Relaxed surfaces of CuGaSnSe4 (I-4)

Miller indices refer to the conventional cell with roughly a = 5.7 Å, c = 11.3 Å. A slab's termination, or an adsorbate's site, needn't be the most stable one. Unless it was free, the lattice is the bulk crystal's, which may come from another functional.

A (103) slab (4 Cu, 4 Ga, 16 Se and 4 Sn atoms), relaxed in r2SCAN+rVV10 with the first 10 atoms held:
28
Lattice="5.56 0 0 -2.78 10.0226 0 0 0 26.306" pbc="T T F"
Cu 2.78 0.769 10.994
Se 4.031 2.809 11.311
Se -1.522 6.432 12.224
Ga 2.78 8.479 12.536
Se 1.529 0.276 12.999
Sn 0 2.311 13.307
Se 1.522 4.351 13.611
Cu 0 6.165 14.078
Se 1.251 8.205 14.394
Se 4.038 1.806 15.307
Se 4.187 3.396 7.564
Sn 3.502 0.824 7.949
Se -1.397 7.37 8.049
Cu 3.164 5.312 8.501
Se 1.163 1.014 9.179
Ga 0.089 3.136 9.426
Se 1.506 4.928 10.12
Sn -0.113 6.939 10.095
Se 1.477 8.933 10.565
Ga 2.744 3.812 15.629
Se -1.235 5.62 16.147
Sn 2.748 7.633 16.386
Se -1.574 9.895 16.568
Cu -0.132 1.768 17.263
Se 1.688 3.234 17.807
Ga 0.257 9.74 18.002
Se 1.283 7.714 18.519
Se 3.513 1.888 18.845
